Relaxed structures from a DFT study of these cases:
- TaCl5 adsorbed on bare Cu(111)
- the reaction TaCl5 → TaCl4* + Cl* on bare Cu(111)

They can include metastable forms and reference structures, such as a clean host or a free molecule. Learned potentials proposed many of the starting structures, and made any amorphous part.

A slab (Cl5Cu64Ta), relaxed in r2SCAN+rVV10 with the first 32 atoms held:
70
Lattice="10.07 0 0 -5.035 8.7209 0 0 0 25" pbc="T T F"
Cu 0 1.454 6
Cu 2.518 1.454 6
Cu 5.035 1.454 6
Cu 7.552 1.454 6
Cu -1.259 3.634 6
Cu 1.259 3.634 6
Cu 3.776 3.634 6
Cu 6.294 3.634 6
Cu -2.518 5.814 6
Cu 0 5.814 6
Cu 2.518 5.814 6
Cu 5.035 5.814 6
Cu -3.776 7.994 6
Cu -1.259 7.994 6
Cu 1.259 7.994 6
Cu 3.776 7.994 6
Cu 1.259 0.727 8.056
Cu 3.776 0.727 8.056
Cu 6.294 0.727 8.056
Cu 8.811 0.727 8.056
Cu 0 2.907 8.056
Cu 2.518 2.907 8.056
Cu 5.035 2.907 8.056
Cu 7.552 2.907 8.056
Cu -1.259 5.087 8.056
Cu 1.259 5.087 8.056
Cu 3.776 5.087 8.056
Cu 6.294 5.087 8.056
Cu -2.518 7.267 8.056
Cu 0 7.267 8.056
Cu 2.518 7.267 8.056
Cu 5.035 7.267 8.056
Cu 7.533 0.003 10.112
Cu 10.061 0.002 10.072
Cu -1.264 2.195 10.099
Cu 1.25 2.194 10.103
Cu 3.767 2.182 10.085
Cu 6.282 2.181 10.092
Cu -0.01 4.35 10.078
Cu -2.509 4.372 10.143
Cu 2.495 4.37 10.136
Cu 5.024 4.362 10.091
Cu -3.773 6.539 10.101
Cu -1.28 6.548 10.077
Cu 3.762 6.534 10.112
Cu 1.287 6.564 10.098
Cu -2.517 8.717 10.104
Cu -0.01 8.707 10.137
Cu 0.024 5.839 11.994
Cu -0.015 1.426 12.101
Cu 2.509 1.459 12.115
Cu 5.013 1.481 12.12
Cu 7.54 1.475 12.103
Cu 3.781 3.618 12.119
Cu 6.277 3.636 12.137
Cu 5.038 5.809 12.105
Cu -3.817 8.01 12.103
Cu 3.779 8.007 12.106
Cu -1.274 3.633 12.186
Cu 1.239 3.612 12.178
Cu -2.535 5.819 12.186
Cu 2.523 5.811 12.238
Cu -1.298 8.003 12.178
Cu 1.249 8.018 12.235
Cl -0.066 3.714 14.372
Cl -1.862 6.818 14.385
Ta 0.524 6.13 14.464
Cl 2.81 5.528 14.632
Cl 1.141 8.408 14.634
Cl 0.146 5.892 16.749

A slab (Cl5Cu64Ta), relaxed in r2SCAN+rVV10 with the first 32 atoms held:
70
Lattice="10.07 0 0 -5.035 8.7209 0 0 0 25" pbc="T T F"
Cu 0 1.454 6
Cu 2.518 1.454 6
Cu 5.035 1.454 6
Cu 7.552 1.454 6
Cu -1.259 3.634 6
Cu 1.259 3.634 6
Cu 3.776 3.634 6
Cu 6.294 3.634 6
Cu -2.518 5.814 6
Cu 0 5.814 6
Cu 2.518 5.814 6
Cu 5.035 5.814 6
Cu -3.776 7.994 6
Cu -1.259 7.994 6
Cu 1.259 7.994 6
Cu 3.776 7.994 6
Cu 1.259 0.727 8.056
Cu 3.776 0.727 8.056
Cu 6.294 0.727 8.056
Cu 8.811 0.727 8.056
Cu 0 2.907 8.056
Cu 2.518 2.907 8.056
Cu 5.035 2.907 8.056
Cu 7.552 2.907 8.056
Cu -1.259 5.087 8.056
Cu 1.259 5.087 8.056
Cu 3.776 5.087 8.056
Cu 6.294 5.087 8.056
Cu -2.518 7.267 8.056
Cu 0 7.267 8.056
Cu 2.518 7.267 8.056
Cu 5.035 7.267 8.056
Cu 2.519 0 10.112
Cu 7.539 0 10.109
Cu 10.064 0.009 10.082
Cu -1.264 2.199 10.109
Cu 1.252 2.199 10.11
Cu 3.768 2.178 10.086
Cu 6.289 2.178 10.085
Cu -2.515 4.365 10.106
Cu -0.006 4.35 10.097
Cu 2.503 4.365 10.105
Cu 5.029 4.367 10.086
Cu -3.774 6.54 10.113
Cu 3.762 6.54 10.111
Cu -1.293 6.557 10.085
Cu 1.28 6.556 10.084
Cu -0.007 8.702 10.147
Cu -0.009 5.86 11.988
Cu -0.008 1.453 12.126
Cu 2.505 1.471 12.104
Cu 5.027 1.474 12.109
Cu 7.547 1.469 12.101
Cu 3.792 3.622 12.106
Cu 6.26 3.622 12.105
Cu 5.025 5.813 12.12
Cu -3.81 8.001 12.118
Cu 3.792 8 12.117
Cu -1.268 3.629 12.185
Cu 1.252 3.632 12.186
Cu -2.542 5.808 12.169
Cu 2.524 5.807 12.167
Cu -1.289 8.002 12.243
Cu 1.27 7.999 12.238
Cl -1.791 4.678 14.375
Cl 1.761 4.675 14.392
Ta -0.009 6.414 14.45
Cl -1.682 8.09 14.627
Cl 1.663 8.081 14.631
Cl -0.033 6.007 16.745

A slab (Cl5Cu64Ta), relaxed in r2SCAN+rVV10 with the first 32 atoms held:
70
Lattice="10.07 0 0 -5.035 8.7209 0 0 0 25" pbc="T T F"
Cu 0 1.454 6
Cu 2.518 1.454 6
Cu 5.035 1.454 6
Cu 7.552 1.454 6
Cu -1.259 3.634 6
Cu 1.259 3.634 6
Cu 3.776 3.634 6
Cu 6.294 3.634 6
Cu -2.518 5.814 6
Cu 0 5.814 6
Cu 2.518 5.814 6
Cu 5.035 5.814 6
Cu -3.776 7.994 6
Cu -1.259 7.994 6
Cu 1.259 7.994 6
Cu 3.776 7.994 6
Cu 1.259 0.727 8.056
Cu 3.776 0.727 8.056
Cu 6.294 0.727 8.056
Cu 8.811 0.727 8.056
Cu 0 2.907 8.056
Cu 2.518 2.907 8.056
Cu 5.035 2.907 8.056
Cu 7.552 2.907 8.056
Cu -1.259 5.087 8.056
Cu 1.259 5.087 8.056
Cu 3.776 5.087 8.056
Cu 6.294 5.087 8.056
Cu -2.518 7.267 8.056
Cu 0 7.267 8.056
Cu 2.518 7.267 8.056
Cu 5.035 7.267 8.056
Cu 2.513 0.008 10.086
Cu 10.055 0.002 10.103
Cu -1.256 2.194 10.088
Cu 1.252 2.181 10.093
Cu 3.784 2.179 10.117
Cu 6.267 2.193 10.078
Cu -2.511 4.355 10.111
Cu -0.022 4.352 10.117
Cu 2.504 4.365 10.082
Cu 5.024 4.365 10.09
Cu -1.26 6.549 10.088
Cu 6.285 6.544 10.089
Cu 1.246 6.553 10.11
Cu 3.766 6.561 10.122
Cu 2.514 8.692 10.098
Cu 5.045 0.017 10.152
Cu 7.522 1.443 12.002
Cu 0.019 1.465 12.12
Cu 2.506 1.456 12.11
Cu 1.256 3.636 12.122
Cu 3.751 3.662 12.115
Cu 6.269 3.666 12.102
Cu -2.529 5.83 12.118
Cu -0.029 5.799 12.104
Cu 2.511 5.795 12.114
Cu 5.03 5.819 12.117
Cu -3.757 7.987 12.111
Cu -1.288 7.991 12.112
Cu -1.282 3.618 12.235
Cu 1.249 7.983 12.236
Cu 3.788 8.008 12.214
Cu 5.028 1.487 12.255
Ta 7.148 0.999 14.48
Cl 8.166 3.233 14.529
Cl 4.315 8.672 14.48
Cl 4.942 1.92 14.616
Cl 1.155 7.532 14.587
Cl 7.322 1.092 16.802

A slab (Cl5Cu64Ta), relaxed in r2SCAN+rVV10 with the first 32 atoms held:
70
Lattice="10.07 0 0 -5.035 8.7209 0 0 0 25" pbc="T T F"
Cu 0 1.454 6
Cu 2.518 1.454 6
Cu 5.035 1.454 6
Cu 7.552 1.454 6
Cu -1.259 3.634 6
Cu 1.259 3.634 6
Cu 3.776 3.634 6
Cu 6.294 3.634 6
Cu -2.518 5.814 6
Cu 0 5.814 6
Cu 2.518 5.814 6
Cu 5.035 5.814 6
Cu -3.776 7.994 6
Cu -1.259 7.994 6
Cu 1.259 7.994 6
Cu 3.776 7.994 6
Cu 1.259 0.727 8.056
Cu 3.776 0.727 8.056
Cu 6.294 0.727 8.056
Cu 8.811 0.727 8.056
Cu 0 2.907 8.056
Cu 2.518 2.907 8.056
Cu 5.035 2.907 8.056
Cu 7.552 2.907 8.056
Cu -1.259 5.087 8.056
Cu 1.259 5.087 8.056
Cu 3.776 5.087 8.056
Cu 6.294 5.087 8.056
Cu -2.518 7.267 8.056
Cu 0 7.267 8.056
Cu 2.518 7.267 8.056
Cu 5.035 7.267 8.056
Cu 5.009 0.012 10.077
Cu 7.555 0.014 10.085
Cu 10.065 0.002 10.088
Cu 1.247 2.185 10.081
Cu 3.766 2.186 10.089
Cu 6.301 2.175 10.112
Cu 8.789 2.171 10.117
Cu -2.519 4.37 10.089
Cu -0.014 4.372 10.109
Cu 2.507 4.381 10.122
Cu 5.026 4.364 10.089
Cu -3.781 6.548 10.086
Cu 1.255 6.51 10.1
Cu 3.76 6.542 10.104
Cu -2.509 8.72 10.116
Cu -1.249 6.558 10.151
Cu 1.232 7.985 12.004
Cu -0.001 1.458 12.121
Cu 2.493 1.485 12.115
Cu 5.011 1.488 12.099
Cu -1.289 3.618 12.103
Cu 1.253 3.616 12.112
Cu 3.772 3.641 12.115
Cu 6.282 3.65 12.119
Cu -2.548 5.812 12.111
Cu 5.054 5.81 12.112
Cu -3.787 7.998 12.109
Cu 3.798 8.009 12.109
Cu 7.53 1.436 12.239
Cu -0.012 5.801 12.235
Cu 2.529 5.832 12.225
Cu -1.262 8.031 12.252
Cl 7.015 0.961 14.536
Cl 3.022 6.356 14.52
Ta 0.876 7.493 14.481
Cl -0.172 5.343 14.58
Cl -1.305 8.492 14.599
Cl 1.005 7.598 16.806

A slab (Cl5Cu64Ta), relaxed in r2SCAN+rVV10 with the first 32 atoms held:
70
Lattice="10.07 0 0 -5.035 8.7209 0 0 0 25" pbc="T T F"
Cu 0 1.454 6
Cu 2.518 1.454 6
Cu 5.035 1.454 6
Cu 7.552 1.454 6
Cu -1.259 3.634 6
Cu 1.259 3.634 6
Cu 3.776 3.634 6
Cu 6.294 3.634 6
Cu -2.518 5.814 6
Cu 0 5.814 6
Cu 2.518 5.814 6
Cu 5.035 5.814 6
Cu -3.776 7.994 6
Cu -1.259 7.994 6
Cu 1.259 7.994 6
Cu 3.776 7.994 6
Cu 1.259 0.727 8.056
Cu 3.776 0.727 8.056
Cu 6.294 0.727 8.056
Cu 8.811 0.727 8.056
Cu 0 2.907 8.056
Cu 2.518 2.907 8.056
Cu 5.035 2.907 8.056
Cu 7.552 2.907 8.056
Cu -1.259 5.087 8.056
Cu 1.259 5.087 8.056
Cu 3.776 5.087 8.056
Cu 6.294 5.087 8.056
Cu -2.518 7.267 8.056
Cu 0 7.267 8.056
Cu 2.518 7.267 8.056
Cu 5.035 7.267 8.056
Cu 5.026 0.02 10.121
Cu 10.063 0.002 10.106
Cu -1.262 2.185 10.079
Cu 1.249 2.186 10.079
Cu 3.783 2.171 10.121
Cu 6.274 2.171 10.121
Cu -0.006 4.386 10.122
Cu 2.51 4.356 10.084
Cu 5.029 4.359 10.092
Cu 7.547 4.357 10.084
Cu -3.779 6.55 10.095
Cu -1.256 6.537 10.122
Cu 1.245 6.536 10.115
Cu 3.766 6.551 10.094
Cu -2.521 8.717 10.097
Cu 2.51 8.719 10.094
Cu -0.008 1.467 12.117
Cu 2.478 1.484 12.095
Cu 7.576 1.484 12.096
Cu -1.273 3.632 12.115
Cu 1.259 3.63 12.117
Cu 3.767 3.648 12.121
Cu 6.286 3.649 12.119
Cu -2.551 5.788 12.094
Cu 2.535 5.79 12.092
Cu 5.026 5.811 12.123
Cu -3.799 7.995 12.137
Cu -1.257 8.004 12.142
Cu 1.24 8.004 12.125
Cu 3.778 7.995 12.14
Cu 5.029 1.465 12.269
Cu -0.004 5.817 12.272
Cl -2.378 7.987 14.462
Cl 2.407 8.015 14.498
Cl 5.028 1.678 14.633
Cl 0.025 5.586 14.639
Ta 0.02 7.989 14.564
Cl -0.012 7.998 16.884

A slab (Cl5Cu64Ta), relaxed in r2SCAN+rVV10 with the first 32 atoms held:
70
Lattice="10.07 0 0 -5.035 8.7209 0 0 0 25" pbc="T T F"
Cu 0 1.454 6
Cu 2.518 1.454 6
Cu 5.035 1.454 6
Cu 7.552 1.454 6
Cu -1.259 3.634 6
Cu 1.259 3.634 6
Cu 3.776 3.634 6
Cu 6.294 3.634 6
Cu -2.518 5.814 6
Cu 0 5.814 6
Cu 2.518 5.814 6
Cu 5.035 5.814 6
Cu -3.776 7.994 6
Cu -1.259 7.994 6
Cu 1.259 7.994 6
Cu 3.776 7.994 6
Cu 1.259 0.727 8.056
Cu 3.776 0.727 8.056
Cu 6.294 0.727 8.056
Cu 8.811 0.727 8.056
Cu 0 2.907 8.056
Cu 2.518 2.907 8.056
Cu 5.035 2.907 8.056
Cu 7.552 2.907 8.056
Cu -1.259 5.087 8.056
Cu 1.259 5.087 8.056
Cu 3.776 5.087 8.056
Cu 6.294 5.087 8.056
Cu -2.518 7.267 8.056
Cu 0 7.267 8.056
Cu 2.518 7.267 8.056
Cu 5.035 7.267 8.056
Cu 5.005 0.02 10.082
Cu 7.561 0.011 10.097
Cu 1.247 2.181 10.082
Cu 3.775 2.179 10.108
Cu 6.293 2.175 10.105
Cu 8.791 2.175 10.112
Cu -2.517 4.366 10.086
Cu -0.007 4.372 10.11
Cu 2.51 4.374 10.111
Cu 5.027 4.361 10.086
Cu -3.777 6.547 10.087
Cu 1.256 6.514 10.084
Cu 3.766 6.549 10.104
Cu -2.516 8.718 10.113
Cu 5.017 8.716 10.109
Cu -1.244 6.555 10.151
Cu 1.217 7.98 11.986
Cu -0.004 1.459 12.127
Cu 2.494 1.478 12.118
Cu -1.275 3.63 12.103
Cu 1.261 3.614 12.117
Cu 3.772 3.64 12.119
Cu 6.288 3.665 12.106
Cu -2.537 5.811 12.113
Cu 5.054 5.803 12.105
Cu -3.794 7.995 12.105
Cu 5.025 1.479 12.152
Cu 7.547 1.46 12.197
Cu 0.004 5.801 12.243
Cu 2.528 5.811 12.168
Cu -1.276 8.018 12.25
Cu 3.778 7.998 12.183
Cl 6.455 1.354 14.402
Cl 3.145 7.012 14.384
Ta 0.759 7.686 14.454
Cl 0.135 5.405 14.63
Cl -1.519 8.324 14.641
Cl 1.089 7.864 16.755

A slab (Cl5Cu64Ta), relaxed in r2SCAN+rVV10 with the first 32 atoms held:
70
Lattice="10.07 0 0 -5.035 8.7209 0 0 0 25" pbc="T T F"
Cu 0 1.454 6
Cu 2.518 1.454 6
Cu 5.035 1.454 6
Cu 7.552 1.454 6
Cu -1.259 3.634 6
Cu 1.259 3.634 6
Cu 3.776 3.634 6
Cu 6.294 3.634 6
Cu -2.518 5.814 6
Cu 0 5.814 6
Cu 2.518 5.814 6
Cu 5.035 5.814 6
Cu -3.776 7.994 6
Cu -1.259 7.994 6
Cu 1.259 7.994 6
Cu 3.776 7.994 6
Cu 1.259 0.727 8.056
Cu 3.776 0.727 8.056
Cu 6.294 0.727 8.056
Cu 8.811 0.727 8.056
Cu 0 2.907 8.056
Cu 2.518 2.907 8.056
Cu 5.035 2.907 8.056
Cu 7.552 2.907 8.056
Cu -1.259 5.087 8.056
Cu 1.259 5.087 8.056
Cu 3.776 5.087 8.056
Cu 6.294 5.087 8.056
Cu -2.518 7.267 8.056
Cu 0 7.267 8.056
Cu 2.518 7.267 8.056
Cu 5.035 7.267 8.056
Cu 0 0.01 10.139
Cu 5.031 0.001 10.087
Cu 7.553 0.001 10.09
Cu 1.245 2.186 10.111
Cu 3.771 2.186 10.094
Cu 6.286 2.201 10.117
Cu 8.807 2.185 10.101
Cu 5.037 4.348 10.07
Cu -0.011 4.357 10.109
Cu 2.5 4.359 10.127
Cu -1.266 6.537 10.1
Cu 1.265 6.542 10.094
Cu 3.771 6.544 10.057
Cu -3.765 6.554 10.094
Cu -2.539 8.711 10.121
Cu 7.542 4.36 10.165
Cu 5.011 5.807 12.016
Cu 5.016 1.44 12.124
Cu 7.521 1.426 12.096
Cu 2.532 1.45 12.106
Cu 3.768 3.635 12.126
Cu 0.032 5.849 12.092
Cu -1.25 8.018 12.122
Cu 1.252 7.998 12.132
Cu 3.741 7.978 12.127
Cu -0.018 1.432 12.168
Cu -1.289 3.644 12.153
Cu 1.296 3.665 12.189
Cu -2.505 5.846 12.188
Cu 2.535 5.832 12.15
Cu -3.804 7.999 12.232
Cu 6.251 3.625 12.254
Cl -0.015 2.931 14.001
Ta 5.646 5.742 14.331
Cl -2.037 5.979 14.564
Cl 6.1 3.427 14.71
Cl -4.439 8.077 14.745
Cl 3.624 5.512 15.392
